Relaxed surfaces of Pt3Ge2 (Pnma)

Miller indices refer to the conventional cell with roughly a = 12.2 Å, b = 7.5 Å, c = 6.9 Å. A slab's termination, or an adsorbate's site, needn't be the most stable one. Unless it was free, the lattice is the bulk crystal's, which may come from another functional.

A (102) slab (64 Ge and 96 Pt atoms), relaxed in r2SCAN with the first 60 atoms held:
160
Lattice="7.5756 0 0 0 25.5597 0 0 0 26.7081" pbc="T T F"
Ge 1.894 6.254 11.338
Ge 1.894 12.657 11.293
Ge 1.894 19.015 11.293
Ge 1.894 25.397 11.321
Pt 4.237 0.815 11.597
Pt 7.127 0.815 11.597
Pt 4.229 7.233 11.595
Pt 7.134 7.233 11.595
Pt 4.229 13.627 11.583
Pt 7.134 13.627 11.583
Pt 4.237 19.993 11.567
Pt 7.127 19.993 11.567
Pt 1.894 15.174 11.799
Pt 1.894 21.535 11.825
Pt 5.682 3.178 12.019
Pt 5.682 9.579 12.057
Pt 1.894 2.266 12.179
Pt 1.894 8.667 12.217
Pt 5.682 15.87 12.41
Pt 5.682 22.231 12.437
Pt 0.441 4.612 12.64
Pt 3.347 4.612 12.64
Pt 0.449 11.03 12.639
Pt 3.339 11.03 12.639
Pt 0.449 17.412 12.669
Pt 3.339 17.412 12.669
Pt 0.441 23.778 12.653
Pt 3.347 23.778 12.653
Ge 5.682 5.591 12.898
Ge 5.682 12.008 12.915
Ge 5.682 18.39 12.943
Ge 5.682 24.748 12.943
Ge 3.972 2.306 13.791
Ge 7.391 2.306 13.791
Ge 3.972 8.694 13.798
Ge 7.391 8.694 13.798
Ge 0.184 14.996 13.765
Ge 3.604 14.996 13.765
Ge 0.184 21.384 13.773
Ge 3.604 21.384 13.773
Ge 1.894 5.3 14.62
Ge 1.894 11.682 14.649
Ge 1.894 24.502 14.62
Ge 1.894 18.099 14.665
Pt 4.237 6.278 14.894
Pt 7.127 6.278 14.894
Pt 4.237 12.66 14.924
Pt 7.127 12.66 14.924
Pt 4.229 19.079 14.923
Pt 7.134 19.079 14.923
Pt 4.229 25.472 14.91
Pt 7.134 25.472 14.91
Pt 1.894 1.459 15.126
Pt 1.894 7.82 15.153
Pt 5.682 15.023 15.347
Pt 5.682 21.424 15.385
Pt 1.894 14.111 15.506
Pt 1.894 20.512 15.544
Pt 5.682 2.155 15.738
Pt 5.682 8.516 15.764
Ge 3.946 4.075 7.174
Ge 7.418 4.075 7.174
Ge 3.943 10.427 7.179
Ge 7.42 10.427 7.179
Ge 0.078 16.804 7.161
Ge 3.71 16.804 7.161
Ge 0.076 23.232 7.17
Ge 3.711 23.232 7.17
Ge 1.894 0.885 8.104
Ge 1.894 7.26 8.101
Ge 1.894 13.664 8.195
Ge 1.894 20.067 8.197
Pt 4.181 1.82 8.391
Pt 7.182 1.82 8.391
Pt 4.179 8.186 8.409
Pt 7.184 8.186 8.409
Pt 4.197 14.586 8.409
Pt 7.167 14.586 8.409
Pt 4.194 20.997 8.385
Pt 7.169 20.997 8.385
Pt 1.894 3.378 8.51
Pt 1.894 9.752 8.543
Pt 5.682 16.844 8.75
Pt 1.894 16.072 8.829
Pt 1.894 22.472 8.829
Pt 5.682 23.248 8.777
Pt 5.682 4.015 9.058
Pt 5.682 10.381 9.061
Pt 0.401 18.363 9.245
Pt 3.387 18.363 9.245
Pt 0.433 5.57 9.277
Pt 3.355 5.57 9.277
Pt 0.414 11.956 9.261
Pt 3.374 11.956 9.261
Pt 0.416 24.762 9.26
Pt 3.372 24.762 9.26
Ge 5.682 0.169 9.509
Ge 5.682 6.534 9.539
Ge 5.682 12.905 9.523
Ge 5.682 19.32 9.478
Ge 0.155 3.21 10.475
Ge 3.633 3.21 10.475
Ge 0.155 9.612 10.49
Ge 3.633 9.612 10.49
Ge 3.913 16.083 10.505
Ge 7.45 16.083 10.505
Ge 3.914 22.448 10.503
Ge 7.45 22.448 10.503
Pt 0.478 22.852 15.936
Pt 3.309 22.852 15.936
Pt 0.473 3.676 15.962
Pt 3.315 3.676 15.962
Pt 0.47 10.047 15.965
Pt 3.318 10.047 15.965
Pt 0.475 16.439 15.952
Pt 3.313 16.439 15.952
Ge 5.682 17.407 16.235
Ge 5.682 23.824 16.246
Ge 5.682 4.657 16.294
Ge 5.682 11.02 16.299
Ge 0.107 1.15 17.111
Ge 3.681 1.15 17.111
Ge 0.112 7.52 17.108
Ge 3.676 7.52 17.108
Ge 3.888 13.977 17.143
Ge 7.476 13.977 17.143
Ge 3.906 20.377 17.155
Ge 7.458 20.377 17.155
Ge 1.894 4.388 18.103
Ge 1.894 10.811 18.102
Ge 1.894 17.177 18.081
Ge 1.894 23.537 18.075
Pt 4.28 5.283 18.327
Pt 7.083 5.283 18.327
Pt 4.276 11.684 18.31
Pt 7.088 11.684 18.31
Pt 4.275 18.066 18.263
Pt 7.088 18.066 18.263
Pt 4.281 24.446 18.291
Pt 7.082 24.446 18.291
Pt 1.894 13.229 18.521
Pt 1.894 19.602 18.498
Pt 1.894 0.375 18.639
Pt 5.682 1.179 18.622
Pt 5.682 7.576 18.623
Pt 1.894 6.784 18.66
Pt 5.682 13.932 18.837
Pt 5.682 20.304 18.865
Pt 0.475 2.636 19.043
Pt 3.312 2.636 19.043
Pt 0.474 9.041 19.022
Pt 3.314 9.041 19.022
Pt 0.468 15.436 19.063
Pt 3.319 15.436 19.063
Pt 0.469 21.813 19.074
Pt 3.318 21.813 19.074
Ge 5.682 3.487 19.411
Ge 5.682 9.889 19.402
Ge 5.682 16.322 19.402
Ge 5.682 22.695 19.418

A (012) slab (64 Ge and 96 Pt atoms), relaxed in r2SCAN:
160
Lattice="12.3036 0 0 0 16.6537 0 0 0 27.1991" pbc="T T F"
Ge 3.311 11.686 7.323
Ge 9.002 15.864 7.327
Pt 11.159 3.712 7.698
Pt 11.12 11.953 7.656
Pt 1.156 16.154 7.659
Pt 1.238 7.864 7.826
Ge 12.137 1.476 7.946
Ge 0.198 13.9 7.887
Ge 0.304 5.604 7.987
Ge 11.976 9.68 7.961
Pt 9.664 1.442 8.289
Pt 2.656 13.915 8.297
Pt 2.732 5.579 8.39
Pt 9.562 9.747 8.383
Ge 3.51 7.8 8.712
Ge 8.988 12.03 8.818
Ge 9.037 3.709 8.886
Pt 1.233 11.572 8.873
Pt 11.068 15.775 8.913
Ge 3.258 16.212 8.859
Pt 7.312 0.107 8.956
Pt 4.985 4.276 9.023
Pt 11.093 7.428 9.01
Pt 4.979 12.566 8.981
Pt 1.213 3.312 9.062
Pt 7.328 8.423 9.051
Ge 6.034 2.082 9.458
Ge 6.272 6.228 9.505
Pt 3.491 10.223 9.458
Ge 6.084 10.397 9.519
Pt 8.787 14.45 9.526
Ge 6.214 14.566 9.495
Pt 3.482 1.97 9.592
Pt 8.819 6.12 9.594
Pt 11.22 13.278 10.213
Pt 1.056 0.758 10.273
Pt 11.232 4.94 10.312
Pt 1.058 9.17 10.301
Ge 9.301 0.284 10.482
Ge 3.029 4.359 10.505
Ge 9.312 8.514 10.494
Ge 2.978 12.745 10.484
Pt 7.266 4.057 10.629
Pt 5.026 8.245 10.646
Pt 7.26 12.422 10.63
Pt 5.041 16.566 10.606
Ge 12.226 2.792 11.216
Ge 0.086 6.988 11.19
Pt 2.627 6.982 11.249
Ge 12.19 11.16 11.19
Ge 0.068 15.282 11.194
Pt 9.666 2.815 11.309
Pt 9.652 11.157 11.287
Pt 2.642 15.311 11.287
Pt 7.27 1.458 11.814
Pt 7.254 9.824 11.842
Pt 5.026 13.952 11.818
Pt 5.034 5.662 11.861
Ge 3.073 1.107 11.96
Ge 9.232 5.266 11.967
Ge 3.068 9.371 11.986
Ge 9.231 13.547 11.991
Pt 11.185 0.654 12.23
Pt 1.127 4.831 12.212
Pt 11.176 8.992 12.213
Pt 1.096 13.155 12.203
Ge 6.068 3.495 12.793
Ge 6.248 7.681 12.801
Pt 3.483 11.801 12.787
Ge 6.056 11.843 12.797
Pt 8.794 15.95 12.782
Ge 6.229 15.989 12.781
Pt 3.512 3.513 12.854
Pt 8.8 7.684 12.852
Pt 1.114 2.216 13.428
Pt 11.2 6.378 13.405
Pt 1.083 10.525 13.364
Pt 11.19 14.685 13.398
Ge 9.195 1.745 13.619
Ge 3.043 6.005 13.581
Ge 9.231 10.146 13.604
Ge 3.08 14.258 13.595
Pt 5.048 1.373 13.794
Pt 7.266 5.534 13.771
Pt 5.038 9.719 13.801
Pt 7.235 13.879 13.835
Pt 2.649 0.066 14.347
Pt 9.664 4.237 14.345
Ge 0.097 0.069 14.398
Ge 12.22 4.255 14.407
Ge 0.077 8.415 14.418
Pt 2.642 8.454 14.417
Pt 9.635 12.603 14.412
Ge 12.208 12.561 14.402
Pt 7.279 2.919 14.987
Pt 5.034 7.096 14.969
Pt 7.248 11.249 14.996
Pt 5.025 15.411 14.986
Ge 3.08 2.484 15.232
Ge 9.224 6.643 15.239
Ge 3.079 10.857 15.208
Ge 9.22 15.033 15.213
Pt 11.186 2.088 15.338
Pt 1.119 6.292 15.385
Pt 11.178 10.452 15.381
Pt 1.103 14.58 15.357
Pt 3.514 4.936 15.89
Pt 8.794 9.093 15.912
Pt 3.501 13.247 15.912
Ge 6.237 0.762 16.009
Pt 8.778 0.768 15.951
Ge 6.074 4.958 15.983
Ge 6.219 9.122 16.005
Ge 6.038 13.244 16.009
Pt 1.114 3.694 16.57
Pt 11.193 7.838 16.593
Pt 1.108 11.981 16.569
Pt 11.178 16.159 16.553
Ge 9.181 3.391 16.694
Ge 3.15 7.466 16.717
Ge 9.13 11.659 16.715
Ge 3.16 15.89 16.706
Pt 5.08 2.81 16.887
Pt 7.208 6.993 16.926
Pt 7.21 15.233 16.898
Pt 5.068 11.125 16.986
Pt 2.668 1.63 17.605
Pt 9.633 5.78 17.607
Ge 0.12 1.522 17.694
Ge 12.186 5.668 17.741
Ge 0.062 9.838 17.704
Pt 2.636 9.954 17.673
Ge 12.236 14.007 17.68
Pt 9.643 14.181 17.741
Pt 7.365 4.438 18.138
Pt 1.177 15.981 18.148
Pt 4.941 0.323 18.189
Pt 11.137 3.474 18.176
Pt 1.16 7.643 18.243
Pt 11.131 11.838 18.218
Ge 2.885 4.041 18.314
Ge 9.41 8.192 18.34
Pt 4.916 8.629 18.286
Pt 7.385 12.832 18.326
Ge 2.836 12.374 18.381
Ge 9.662 16.604 18.487
Pt 8.884 2.171 18.809
Pt 3.41 14.657 18.816
Pt 3.512 6.308 18.91
Pt 8.808 10.489 18.902
Ge 6.456 2.146 19.212
Ge 5.824 14.723 19.238
Ge 5.986 6.274 19.253
Ge 6.35 10.504 19.312
Pt 7.39 16.54 19.373
Pt 5.007 4.038 19.501
Pt 7.308 8.25 19.54
Pt 4.968 12.451 19.543
Ge 2.85 8.54 19.872
Ge 9.463 12.718 19.877
